Relaxed structures: R-3m GeSb2Te4(0001) on P-3m1 BaMg2Bi2(0001)

4 cells of GeSb2Te4(0001) on 3 of BaMg2Bi2(0001), with [11-20] along [1-100]; the film is strained by −1.2% and −1.2% in the plane and +1.3% along its normal. The learned potential PET-MAD placed the film on the substrate, for up to three pairs of terminations. DFT then relaxed up to 6 Å on each side of the interface, with the rest of the substrate held and the rest of the film rigid, and the same atoms of each slab alone.

The strained slab of R-3m GeSb2Te4(0001) alone (8 Ge, 16 Sb and 32 Te atoms), relaxed in r2SCAN+rVV10:
56
Lattice="0 8.4186 0 -7.2907 -4.2093 0 0 0 38.4" pbc="T T F"
Te -4.856 -0.016 6.797
Te -1.211 2.089 6.798
Te -4.856 4.194 6.796
Te -1.211 6.298 6.798
Sb -6.091 -2.155 8.518
Sb -2.446 -0.05 8.518
Sb -6.091 2.055 8.518
Sb -2.446 4.16 8.518
Te -7.288 -0.017 10.54
Te -3.643 2.087 10.541
Te -7.288 4.192 10.54
Te -3.643 6.297 10.541
Ge -4.87 -0.039 12.238
Ge -1.225 2.065 12.238
Ge -4.87 4.17 12.238
Ge -1.225 6.275 12.238
Te -6.085 -2.142 13.943
Te -2.439 -0.038 13.943
Te -6.085 2.067 13.943
Te -2.439 4.171 13.943
Sb -3.653 2.065 15.974
Sb -0.008 4.17 15.974
Sb -3.653 6.274 15.974
Sb -0.008 8.379 15.974
Te -4.867 -0.038 17.697
Te -1.222 2.067 17.697
Te -4.867 4.172 17.697
Te -1.222 6.276 17.697
Te -6.082 -2.143 20.7
Te -2.437 -0.039 20.7
Te -6.082 2.066 20.7
Te -2.437 4.171 20.7
Sb -3.653 2.068 22.426
Sb -0.007 4.173 22.426
Sb -3.653 6.277 22.426
Sb -0.007 8.382 22.426
Te -4.87 -0.038 24.459
Te -1.224 2.067 24.459
Te -4.87 4.171 24.459
Te -1.224 6.276 24.459
Ge -6.085 -2.144 26.17
Ge -2.44 -0.039 26.17
Ge -6.085 2.065 26.17
Ge -2.44 4.17 26.17
Te -3.654 2.069 27.843
Te -0.009 4.174 27.843
Te -3.654 6.278 27.843
Te -0.009 8.383 27.843
Sb -4.865 -0.038 29.877
Sb -1.219 2.066 29.877
Sb -4.865 4.171 29.877
Sb -1.219 6.276 29.877
Te -6.082 -2.143 31.596
Te -2.437 -0.038 31.596
Te -6.082 2.067 31.596
Te -2.437 4.171 31.596
